Relaxed surfaces of PtTi11O24 (Cm)

Miller indices refer to the conventional cell with roughly a = 12.2 Å, b = 11.3 Å, c = 6.6 Å, beta = 107.0°. A slab's termination, or an adsorbate's site, needn't be the most stable one. Unless it was free, the lattice is the bulk crystal's, which may come from another functional.

A (001) slab (48 O, 2 Pt and 22 Ti atoms), relaxed in r2SCAN with the first 21 atoms held:
72
Lattice="8.3101 0 0 -0.6354 8.2857 0 0 0 25.6211" pbc="T T F"
O 3.889 1.477 6.09
O 6.505 4.301 6.09
O 0.736 7.03 6.243
O 6.791 1.409 6.311
O 1.011 1.741 6.326
O 1.112 4.156 6.313
O 3.622 6.86 6.313
O 6.019 7.147 6.327
O 3.616 4.349 6.361
Pt 8.22 0.086 6.522
Ti 5.125 0.232 6.669
Ti 2.672 2.724 6.652
Ti 7.839 3.16 6.669
Ti 5.167 5.416 6.653
Ti 1.971 5.876 6.695
O 5.116 0.356 8.425
O 7.711 3.158 8.425
O -0.451 8.114 8.398
O 2.752 2.589 8.451
O 5.304 5.343 8.451
O 1.936 5.905 8.48
Ti 8.308 0.002 10.126
Ti 2.599 2.714 10.23
Ti 5.167 5.487 10.231
Ti 5.241 0.255 10.26
O 6.881 1.324 10.255
Ti 7.821 3.04 10.26
O 1.119 4.085 10.313
Ti 2.091 5.76 10.272
O 3.687 6.858 10.313
O 1.051 1.59 10.575
O 3.593 4.369 10.588
O 6.169 7.116 10.576
O 3.968 1.507 10.736
O 6.475 4.214 10.736
O 0.721 7.029 10.758
O 5.384 0.17 12.372
O 7.917 2.905 12.372
O 2.182 5.676 12.399
O 2.504 2.83 12.516
O 5.045 5.573 12.516
O 8.22 0.083 12.614
O 2.47 0.384 12.772
O 4.982 3.083 12.83
O 7.481 5.793 12.772
Pt 0.748 7.005 12.76
Ti 4.095 1.397 12.917
Ti 0.995 1.732 12.939
Ti 6.595 4.096 12.918
Ti 3.473 4.481 12.94
Ti 6.024 7.162 12.938
O 4.163 1.302 14.729
O 0.849 1.883 14.691
O 6.695 4.035 14.729
O 3.365 4.581 14.695
O 0.848 6.912 14.712
O 5.862 7.295 14.691
Ti 0.814 6.944 16.427
Ti 4.05 1.394 16.51
Ti 0.907 1.751 16.506
Ti 6.594 4.141 16.51
Ti 3.43 4.521 16.517
Ti 5.999 7.248 16.505
O 8.231 0.074 16.742
O 2.406 0.359 16.824
O 2.51 2.827 16.809
O 5.048 5.567 16.809
O 7.501 5.859 16.824
O 4.991 3.074 16.852
O 5.339 0.163 17.034
O 7.921 2.95 17.034
O 2.149 5.706 16.978

A (001) slab with H2O added as an adsorbate (2 H, 49 O, 2 Pt and 22 Ti atoms), relaxed in r2SCAN with the first 21 atoms held:
75
Lattice="8.3101 0 0 -0.6354 8.2857 0 0 0 25.6211" pbc="T T F"
O 5.332 0.173 6.09
O 7.911 2.958 6.09
O 2.14 5.717 6.129
O 2.396 0.364 6.298
O 2.498 2.835 6.311
O 4.979 3.086 6.283
O 5.04 5.579 6.311
O 7.496 5.869 6.298
O 8.222 0.082 6.37
Ti 4.038 1.402 6.628
Ti 0.896 1.76 6.607
Ti 6.585 4.152 6.628
Ti 3.42 4.53 6.589
Ti 5.991 7.26 6.607
Ti 0.805 6.951 6.692
O 4.142 1.303 8.401
O 0.832 1.884 8.428
O 6.693 4.056 8.401
O 3.339 4.606 8.411
O 0.845 6.914 8.409
O 5.86 7.312 8.427
Ti 4.08 1.408 10.215
Ti 0.975 1.734 10.176
Ti 6.584 4.111 10.215
Ti 3.458 4.494 10.166
Ti 6.019 7.182 10.177
O 4.964 3.099 10.279
O 2.458 0.395 10.356
O 7.468 5.805 10.355
Pt 0.733 7.018 10.366
O 8.207 0.095 10.477
O 2.489 2.842 10.607
O 5.031 5.587 10.607
O 5.374 0.181 10.747
O 7.907 2.914 10.747
O 2.169 5.69 10.729
O 3.962 1.522 12.378
O 6.462 4.217 12.377
O 0.702 7.046 12.377
O 3.581 4.38 12.526
O 1.036 1.594 12.557
O 6.163 7.131 12.552
O 1.114 4.098 12.796
Ti 2.077 5.775 12.839
O 3.674 6.864 12.799
Ti 5.239 0.267 12.856
O 6.862 1.342 12.87
Ti 2.582 2.726 12.867
Ti 7.811 3.042 12.854
Ti 5.154 5.502 12.864
Ti 8.294 0.011 13.07
O 5.309 5.339 14.646
O 1.917 5.927 14.647
O 5.101 0.337 14.688
O 2.752 2.584 14.654
O 7.748 3.174 14.685
O -0.548 8.186 14.794
Ti 5.203 0.219 16.437
Ti 2.723 2.698 16.444
Ti 7.864 3.107 16.436
Ti 5.221 5.404 16.438
Ti 2.053 5.809 16.418
Pt 0.012 0.012 16.731
O 6.858 1.372 16.74
O 1.168 4.103 16.78
O 3.649 4.337 16.761
O 3.686 6.829 16.779
O 6.078 7.096 16.813
O 1.087 1.707 16.902
O 3.956 1.453 17.026
O 6.549 4.256 17.014
O 0.834 6.938 17.06
O 0.164 0.047 18.803
H 0.195 7.608 18.813
H 0.686 0.866 18.896

A (001) slab with H2O added as an adsorbate (2 H, 49 O, 2 Pt and 22 Ti atoms), relaxed in r2SCAN with the first 21 atoms held:
75
Lattice="8.3101 0 0 -0.6354 8.2857 0 0 0 25.6211" pbc="T T F"
O 3.889 1.477 6.09
O 6.505 4.301 6.09
O 0.736 7.03 6.243
O 6.791 1.409 6.311
O 1.011 1.741 6.326
O 1.112 4.156 6.313
O 3.622 6.86 6.313
O 6.019 7.147 6.327
O 3.616 4.349 6.361
Pt 8.22 0.086 6.522
Ti 5.125 0.232 6.669
Ti 2.672 2.724 6.652
Ti 7.839 3.16 6.669
Ti 5.167 5.416 6.653
Ti 1.971 5.876 6.695
O 5.116 0.356 8.425
O 7.711 3.158 8.425
O -0.451 8.114 8.398
O 2.752 2.589 8.451
O 5.304 5.343 8.451
O 1.936 5.905 8.48
Ti 8.309 -0.001 10.127
Ti 2.6 2.72 10.229
Ti 5.159 5.483 10.23
Ti 5.241 0.256 10.26
O 6.878 1.324 10.252
Ti 7.819 3.038 10.259
O 1.116 4.084 10.316
Ti 2.095 5.755 10.273
O 3.686 6.858 10.315
O 1.05 1.591 10.58
O 3.592 4.367 10.571
O 6.166 7.114 10.578
O 3.967 1.51 10.738
O 6.468 4.209 10.736
O 0.722 7.025 10.749
O 5.383 0.172 12.368
O 7.91 2.902 12.368
O 2.184 5.671 12.407
O 2.501 2.833 12.531
O 5.037 5.57 12.522
O 8.216 0.08 12.595
Pt 0.745 7.002 12.747
O 2.465 0.383 12.761
O 7.476 5.793 12.757
Ti 4.089 1.396 12.912
Ti 0.991 1.731 12.926
O 4.976 3.083 12.85
Ti 6.59 4.097 12.908
Ti 6.018 7.158 12.926
Ti 3.467 4.483 13.004
O 4.155 1.263 14.725
O 0.829 1.875 14.683
O 6.718 4.047 14.722
O 3.382 4.58 14.748
O 0.828 6.923 14.696
O 5.849 7.29 14.684
Ti 0.789 6.956 16.409
Ti 4.048 1.384 16.498
Ti 0.894 1.746 16.493
Ti 6.594 4.134 16.495
Ti 5.99 7.246 16.494
Ti 3.416 4.506 16.615
O 8.204 0.083 16.74
O 2.385 0.352 16.83
O 2.503 2.81 16.799
O 5.016 3.041 16.8
O 5.059 5.561 16.849
O 7.495 5.868 16.829
O 7.932 2.964 17.048
O 2.104 5.714 16.966
O 5.313 0.134 17.053
O 3.522 4.476 18.909
H 4.083 5.249 19.049
H 2.623 4.769 19.103

A (001) slab with H2O added as an adsorbate (2 H, 49 O, 2 Pt and 22 Ti atoms), relaxed in r2SCAN with the first 21 atoms held:
75
Lattice="8.3101 0 0 -0.6354 8.2857 0 0 0 25.6211" pbc="T T F"
O 5.332 0.173 6.09
O 7.911 2.958 6.09
O 2.14 5.717 6.129
O 2.396 0.364 6.298
O 2.498 2.835 6.311
O 4.979 3.086 6.283
O 5.04 5.579 6.311
O 7.496 5.869 6.298
O 8.222 0.082 6.37
Ti 4.038 1.402 6.628
Ti 0.896 1.76 6.607
Ti 6.585 4.152 6.628
Ti 3.42 4.53 6.589
Ti 5.991 7.26 6.607
Ti 0.805 6.951 6.692
O 4.142 1.303 8.401
O 0.832 1.884 8.428
O 6.693 4.056 8.401
O 3.339 4.606 8.411
O 0.845 6.914 8.409
O 5.86 7.312 8.427
Ti 4.08 1.408 10.216
Ti 0.973 1.74 10.179
Ti 6.573 4.118 10.215
Ti 3.462 4.5 10.166
Ti 6.013 7.174 10.177
O 4.962 3.099 10.283
O 2.456 0.399 10.351
O 7.469 5.807 10.36
Pt 0.734 7.021 10.36
O 8.205 0.096 10.497
O 2.487 2.847 10.606
O 5.032 5.588 10.593
O 2.172 5.697 10.721
O 5.378 0.183 10.758
O 7.892 2.913 10.751
O 3.962 1.523 12.38
O 6.452 4.226 12.398
O 0.705 7.052 12.358
O 1.039 1.599 12.544
O 3.578 4.389 12.533
O 6.162 7.126 12.587
Ti 7.809 3.052 12.848
O 1.102 4.099 12.785
Ti 2.077 5.775 12.835
O 3.674 6.875 12.822
Ti 5.235 0.264 12.863
O 6.881 1.326 12.885
Ti 2.584 2.732 12.864
Ti 5.151 5.5 12.946
Ti 8.306 0.009 13.035
O 2.732 2.618 14.648
O 1.868 5.929 14.619
O 5.096 0.405 14.697
O 7.711 3.167 14.685
O 5.242 5.369 14.716
O -0.395 8.109 14.765
Ti 5.096 0.253 16.447
Ti 2.651 2.739 16.44
Ti 7.835 3.167 16.436
Ti 1.931 5.897 16.406
Pt 8.199 0.111 16.618
Ti 5.134 5.452 16.554
O 6.781 1.433 16.834
O 1.002 1.76 16.809
O 1.09 4.175 16.802
O 3.566 4.373 16.779
O 3.561 6.905 16.756
O 5.99 7.187 16.779
O 0.694 7.027 16.916
O 3.879 1.516 17.039
O 6.514 4.307 17.021
O 5.012 5.501 18.883
H 5.822 4.991 19.02
H 4.297 4.877 19.053

A (001) slab with H2O added as an adsorbate (2 H, 49 O, 2 Pt and 22 Ti atoms), relaxed in r2SCAN with the first 21 atoms held:
75
Lattice="8.3101 0 0 -0.6354 8.2857 0 0 0 25.6211" pbc="T T F"
O 5.332 0.173 6.09
O 7.911 2.958 6.09
O 2.14 5.717 6.129
O 2.396 0.364 6.298
O 2.498 2.835 6.311
O 4.979 3.086 6.283
O 5.04 5.579 6.311
O 7.496 5.869 6.298
O 8.222 0.082 6.37
Ti 4.038 1.402 6.628
Ti 0.896 1.76 6.607
Ti 6.585 4.152 6.628
Ti 3.42 4.53 6.589
Ti 5.991 7.26 6.607
Ti 0.805 6.951 6.692
O 4.142 1.303 8.401
O 0.832 1.884 8.428
O 6.693 4.056 8.401
O 3.339 4.606 8.411
O 0.845 6.914 8.409
O 5.86 7.312 8.427
Ti 4.077 1.41 10.214
Ti 0.967 1.743 10.178
Ti 6.589 4.102 10.22
Ti 3.456 4.496 10.166
Ti 6.017 7.18 10.178
O 4.964 3.102 10.282
O 2.454 0.398 10.358
O 7.467 5.804 10.355
Pt 0.732 7.019 10.359
O 8.206 0.098 10.498
O 2.484 2.844 10.607
O 5.03 5.59 10.609
O 2.164 5.691 10.718
O 5.38 0.192 10.751
O 7.899 2.905 10.762
O 3.961 1.528 12.38
O 6.46 4.216 12.399
O 0.698 7.045 12.359
O 3.572 4.39 12.512
O 6.158 7.134 12.545
O 1.033 1.598 12.579
O 1.1 4.101 12.807
Ti 2.072 5.777 12.839
O 3.665 6.88 12.79
Ti 5.226 0.266 12.857
O 6.875 1.327 12.917
Ti 2.58 2.735 12.864
Ti 7.806 3.052 12.925
Ti 5.149 5.504 12.854
Ti 8.301 0.007 13.035
O 2.758 2.633 14.643
O 5.259 5.384 14.637
O 1.9 5.936 14.63
O 5.073 0.364 14.694
O 7.721 3.183 14.748
O -0.418 8.057 14.762
Ti 5.097 0.256 16.447
Ti 2.65 2.737 16.434
Ti 5.118 5.45 16.426
Ti 1.947 5.898 16.42
Ti 7.825 3.171 16.539
Pt 8.195 0.09 16.613
O 1.016 1.737 16.745
O 6.765 1.41 16.785
O 1.105 4.177 16.836
O 3.583 4.381 16.753
O 3.579 6.889 16.801
O 5.979 7.172 16.814
O 0.703 7.022 16.928
O 3.881 1.516 17.036
O 6.448 4.339 17.006
O 7.853 3.018 18.879
H 6.997 3.438 19.034
H 0.193 3.699 19.092

A (001) slab with H2O added as an adsorbate (2 H, 49 O, 2 Pt and 22 Ti atoms), relaxed in r2SCAN with the first 21 atoms held:
75
Lattice="8.3101 0 0 -0.6354 8.2857 0 0 0 25.6211" pbc="T T F"
O 5.332 0.173 6.09
O 7.911 2.958 6.09
O 2.14 5.717 6.129
O 2.396 0.364 6.298
O 2.498 2.835 6.311
O 4.979 3.086 6.283
O 5.04 5.579 6.311
O 7.496 5.869 6.298
O 8.222 0.082 6.37
Ti 4.038 1.402 6.628
Ti 0.896 1.76 6.607
Ti 6.585 4.152 6.628
Ti 3.42 4.53 6.589
Ti 5.991 7.26 6.607
Ti 0.805 6.951 6.692
O 4.142 1.303 8.401
O 0.832 1.884 8.428
O 6.693 4.056 8.401
O 3.339 4.606 8.411
O 0.845 6.914 8.409
O 5.86 7.312 8.427
Ti 4.08 1.404 10.216
Ti 0.974 1.733 10.178
Ti 6.586 4.112 10.215
Ti 3.469 4.484 10.163
Ti 6.021 7.183 10.178
O 4.965 3.099 10.278
O 2.46 0.393 10.355
O 7.471 5.804 10.356
Pt 0.736 7.016 10.364
O 8.21 0.092 10.455
O 2.492 2.841 10.605
O 5.032 5.585 10.605
O 5.373 0.179 10.75
O 7.907 2.915 10.747
O 2.172 5.686 10.739
O 3.965 1.52 12.381
O 6.463 4.216 12.378
O 0.715 7.036 12.376
O 1.035 1.6 12.541
O 3.583 4.376 12.529
O 6.159 7.131 12.549
O 1.118 4.101 12.804
Ti 2.086 5.765 12.81
O 3.671 6.858 12.806
Ti 5.245 0.269 12.863
O 6.856 1.347 12.888
Ti 2.579 2.717 12.869
Ti 7.807 3.035 12.857
Ti 5.162 5.505 12.868
Ti 8.308 0.004 13.083
O 5.319 5.354 14.649
O 5.08 0.323 14.695
O 2.72 2.559 14.656
O 7.751 3.196 14.69
O 1.919 5.922 14.67
O -0.512 8.188 14.776
Ti 5.192 0.223 16.444
Ti 2.674 2.657 16.449
Ti 7.846 3.106 16.44
Ti 5.235 5.428 16.443
Ti 2.14 5.717 16.384
O 6.822 1.39 16.711
O 3.599 4.36 16.691
Pt 8.27 0.047 16.795
O 1.139 4.128 16.795
O 3.652 6.834 16.793
O 6.049 7.107 16.801
O 1.047 1.729 16.888
O 3.932 1.462 17.015
O 6.52 4.259 17.014
O 0.806 6.935 17.174
H 0.692 6.956 18.141
O 8.187 0.038 18.751
H 0.302 0.861 19.025

A (001) slab with NH3 added as an adsorbate (3 H, 1 N, 48 O, 2 Pt and 22 Ti atoms), relaxed in r2SCAN with the first 21 atoms held:
76
Lattice="8.3101 0 0 -0.6354 8.2857 0 0 0 25.6211" pbc="T T F"
O 3.889 1.477 6.09
O 6.505 4.301 6.09
O 0.736 7.03 6.243
O 6.791 1.409 6.311
O 1.011 1.741 6.326
O 1.112 4.156 6.313
O 3.622 6.86 6.313
O 6.019 7.147 6.327
O 3.616 4.349 6.361
Pt 8.22 0.086 6.522
Ti 5.125 0.232 6.669
Ti 2.672 2.724 6.652
Ti 7.839 3.16 6.669
Ti 5.167 5.416 6.653
Ti 1.971 5.876 6.695
O 5.116 0.356 8.425
O 7.711 3.158 8.425
O -0.451 8.114 8.398
O 2.752 2.589 8.451
O 5.304 5.343 8.451
O 1.936 5.905 8.48
Ti 8.309 0 10.127
Ti 2.601 2.724 10.229
Ti 5.157 5.483 10.229
Ti 5.242 0.256 10.259
O 6.879 1.325 10.251
Ti 7.82 3.039 10.259
O 1.116 4.085 10.316
Ti 2.096 5.755 10.274
O 3.687 6.86 10.316
O 1.051 1.592 10.58
O 3.593 4.369 10.562
O 6.167 7.116 10.581
O 3.969 1.512 10.738
O 6.47 4.212 10.738
O 0.724 7.026 10.749
O 5.384 0.176 12.367
O 7.91 2.904 12.367
O 2.185 5.673 12.408
O 2.503 2.834 12.527
O 5.039 5.572 12.527
O 8.219 0.084 12.591
Pt 0.747 7.005 12.747
O 2.468 0.385 12.762
O 4.978 3.085 12.847
O 7.478 5.795 12.762
Ti 4.091 1.401 12.903
Ti 0.995 1.735 12.921
Ti 6.59 4.099 12.904
Ti 6.02 7.16 12.922
Ti 3.467 4.485 13.022
O 4.163 1.278 14.722
O 0.834 1.888 14.68
O 6.716 4.037 14.723
O 0.825 6.931 14.696
O 5.855 7.307 14.681
O 3.382 4.563 14.756
Ti 0.781 6.971 16.407
Ti 4.053 1.39 16.49
Ti 0.899 1.758 16.487
Ti 6.594 4.136 16.491
Ti 5.988 7.251 16.487
O 8.206 0.094 16.739
Ti 3.41 4.534 16.658
O 2.387 0.361 16.833
O 2.514 2.808 16.812
O 5.038 3.028 16.85
O 5.065 5.562 16.811
O 7.495 5.876 16.834
O 2.108 5.739 16.961
O 5.311 0.134 17.058
O 7.945 2.977 17.057
N 3.493 4.459 18.927
H 4.168 3.799 19.293
H 2.571 4.216 19.268
H 3.724 5.387 19.262

A (001) slab with NH3 added as an adsorbate (3 H, 1 N, 48 O, 2 Pt and 22 Ti atoms), relaxed in r2SCAN with the first 21 atoms held:
76
Lattice="8.3101 0 0 -0.6354 8.2857 0 0 0 25.6211" pbc="T T F"
O 5.332 0.173 6.09
O 7.911 2.958 6.09
O 2.14 5.717 6.129
O 2.396 0.364 6.298
O 2.498 2.835 6.311
O 4.979 3.086 6.283
O 5.04 5.579 6.311
O 7.496 5.869 6.298
O 8.222 0.082 6.37
Ti 4.038 1.402 6.628
Ti 0.896 1.76 6.607
Ti 6.585 4.152 6.628
Ti 3.42 4.53 6.589
Ti 5.991 7.26 6.607
Ti 0.805 6.951 6.692
O 4.142 1.303 8.401
O 0.832 1.884 8.428
O 6.693 4.056 8.401
O 3.339 4.606 8.411
O 0.845 6.914 8.409
O 5.86 7.312 8.427
Ti 4.078 1.405 10.214
Ti 0.973 1.733 10.178
Ti 6.586 4.112 10.214
Ti 3.469 4.484 10.163
Ti 6.021 7.183 10.178
O 4.965 3.099 10.279
O 8.211 0.092 10.449
O 2.459 0.393 10.355
O 7.471 5.803 10.355
Pt 0.736 7.015 10.363
O 2.492 2.842 10.608
O 5.032 5.584 10.608
O 5.371 0.179 10.748
O 7.907 2.916 10.749
O 2.172 5.685 10.742
O 3.964 1.52 12.383
O 6.463 4.217 12.384
O 0.717 7.033 12.375
O 1.036 1.601 12.541
O 3.584 4.377 12.535
O 6.157 7.131 12.54
O 1.116 4.1 12.812
Ti 2.087 5.765 12.811
O 3.672 6.859 12.811
Ti 5.248 0.271 12.856
O 6.854 1.349 12.878
Ti 2.578 2.717 12.869
Ti 7.806 3.032 12.857
Ti 5.163 5.508 12.869
Ti 0 0 13.082
O 5.101 0.327 14.695
O 2.727 2.561 14.658
O 7.738 3.174 14.696
O 5.332 5.377 14.658
O 1.917 5.923 14.672
O -0.524 8.176 14.768
Ti 5.186 0.225 16.442
Ti 2.668 2.657 16.447
Ti 7.847 3.095 16.443
Ti 5.233 5.423 16.448
Ti 2.135 5.721 16.386
O 3.603 4.363 16.701
Pt 8.268 0.037 16.838
O 6.816 1.382 16.774
O 1.14 4.121 16.788
O 3.649 6.837 16.79
O 1.049 1.723 16.876
O 6.034 7.109 16.883
O 3.929 1.46 17.021
O 6.522 4.258 17.02
O 0.821 6.929 17.187
H 0.73 7.003 18.161
N 8.298 0.009 18.823
H 0.187 0.955 19.141
H 6.718 8.085 19.143

A (001) slab with NH3 added as an adsorbate (3 H, 1 N, 48 O, 2 Pt and 22 Ti atoms), relaxed in r2SCAN with the first 21 atoms held:
76
Lattice="8.3101 0 0 -0.6354 8.2857 0 0 0 25.6211" pbc="T T F"
O 5.332 0.173 6.09
O 7.911 2.958 6.09
O 2.14 5.717 6.129
O 2.396 0.364 6.298
O 2.498 2.835 6.311
O 4.979 3.086 6.283
O 5.04 5.579 6.311
O 7.496 5.869 6.298
O 8.222 0.082 6.37
Ti 4.038 1.402 6.628
Ti 0.896 1.76 6.607
Ti 6.585 4.152 6.628
Ti 3.42 4.53 6.589
Ti 5.991 7.26 6.607
Ti 0.805 6.951 6.692
O 4.142 1.303 8.401
O 0.832 1.884 8.428
O 6.693 4.056 8.401
O 3.339 4.606 8.411
O 0.845 6.914 8.409
O 5.86 7.312 8.427
Ti 4.079 1.409 10.215
Ti 0.974 1.732 10.177
Ti 6.582 4.111 10.215
Ti 3.459 4.494 10.166
Ti 6.022 7.183 10.177
O 4.965 3.099 10.279
O 2.458 0.395 10.356
O 7.469 5.805 10.356
Pt 0.734 7.018 10.365
O 8.208 0.095 10.465
O 2.49 2.841 10.608
O 5.032 5.586 10.608
O 5.374 0.181 10.748
O 7.905 2.914 10.749
O 2.169 5.689 10.726
O 3.963 1.521 12.381
O 6.461 4.218 12.382
O 0.703 7.045 12.377
O 3.582 4.38 12.527
O 1.037 1.595 12.555
O 6.164 7.13 12.554
O 1.111 4.095 12.797
Ti 2.077 5.774 12.837
O 3.677 6.865 12.797
Ti 5.242 0.268 12.851
O 6.862 1.342 12.873
Ti 2.58 2.725 12.866
Ti 7.809 3.039 12.851
Ti 5.155 5.505 12.865
Ti 8.301 0.009 13.086
O 1.923 5.915 14.639
O 5.104 0.335 14.69
O 2.747 2.586 14.657
O 7.735 3.171 14.691
O 5.308 5.352 14.656
O -0.537 8.195 14.799
Ti 5.18 0.219 16.436
Ti 2.698 2.69 16.444
Ti 7.854 3.106 16.437
Ti 5.201 5.393 16.444
Ti 2.034 5.814 16.415
Pt 8.3 0.012 16.774
O 6.829 1.375 16.794
O 1.155 4.105 16.792
O 3.645 4.324 16.77
O 3.67 6.823 16.789
O 1.063 1.715 16.888
O 6.047 7.1 16.884
O 3.93 1.441 17.036
O 6.541 4.261 17.034
O 0.816 6.938 17.013
N 8.293 0.035 18.794
H 0.288 0.948 19.118
H 0.024 7.606 19.059
H 6.735 8.092 19.152

A (001) slab (48 O, 2 Pt and 22 Ti atoms), relaxed in r2SCAN with the first 21 atoms held:
72
Lattice="8.3101 0 0 -0.6354 8.2857 0 0 0 25.6211" pbc="T T F"
O 5.332 0.173 6.09
O 7.911 2.958 6.09
O 2.14 5.717 6.129
O 2.396 0.364 6.298
O 2.498 2.835 6.311
O 4.979 3.086 6.283
O 5.04 5.579 6.311
O 7.496 5.869 6.298
O 8.222 0.082 6.37
Ti 4.038 1.402 6.628
Ti 0.896 1.76 6.607
Ti 6.585 4.152 6.628
Ti 3.42 4.53 6.589
Ti 5.991 7.26 6.607
Ti 0.805 6.951 6.692
O 4.142 1.303 8.401
O 0.832 1.884 8.428
O 6.693 4.056 8.401
O 3.339 4.606 8.411
O 0.845 6.914 8.409
O 5.86 7.312 8.427
Ti 4.081 1.409 10.216
Ti 0.975 1.738 10.177
Ti 6.582 4.11 10.216
Ti 3.456 4.497 10.166
Ti 6.016 7.181 10.177
O 4.964 3.1 10.282
O 2.457 0.396 10.355
O 7.468 5.805 10.356
Pt 0.734 7.017 10.361
O 8.207 0.095 10.496
O 2.487 2.844 10.606
O 5.03 5.589 10.605
O 2.167 5.69 10.72
O 5.38 0.189 10.754
O 7.898 2.907 10.754
O 3.962 1.525 12.385
O 6.457 4.219 12.385
O 0.702 7.047 12.363
O 3.575 4.386 12.525
O 1.036 1.596 12.559
O 6.162 7.131 12.559
O 1.1 4.099 12.798
Ti 2.075 5.775 12.847
O 3.672 6.876 12.798
Ti 5.231 0.266 12.868
O 6.878 1.327 12.897
Ti 2.582 2.73 12.873
Ti 7.81 3.05 12.867
Ti 5.15 5.504 12.874
Ti 8.303 0.007 13.039
O 1.908 5.929 14.632
O 5.093 0.363 14.702
O 2.727 2.617 14.654
O 7.701 3.179 14.701
O 5.274 5.369 14.654
O -0.426 8.091 14.769
Ti 2.651 2.739 16.45
Ti 1.95 5.89 16.428
Ti 5.105 0.245 16.46
Ti 7.82 3.176 16.458
Ti 5.144 5.432 16.451
Pt 8.203 0.097 16.628
O 3.596 4.366 16.75
O 6.776 1.419 16.821
O 0.994 1.757 16.802
O 1.094 4.172 16.804
O 3.596 6.874 16.803
O 5.996 7.162 16.808
O 0.718 7.032 16.905
O 3.868 1.492 17.022
O 6.482 4.314 17.02
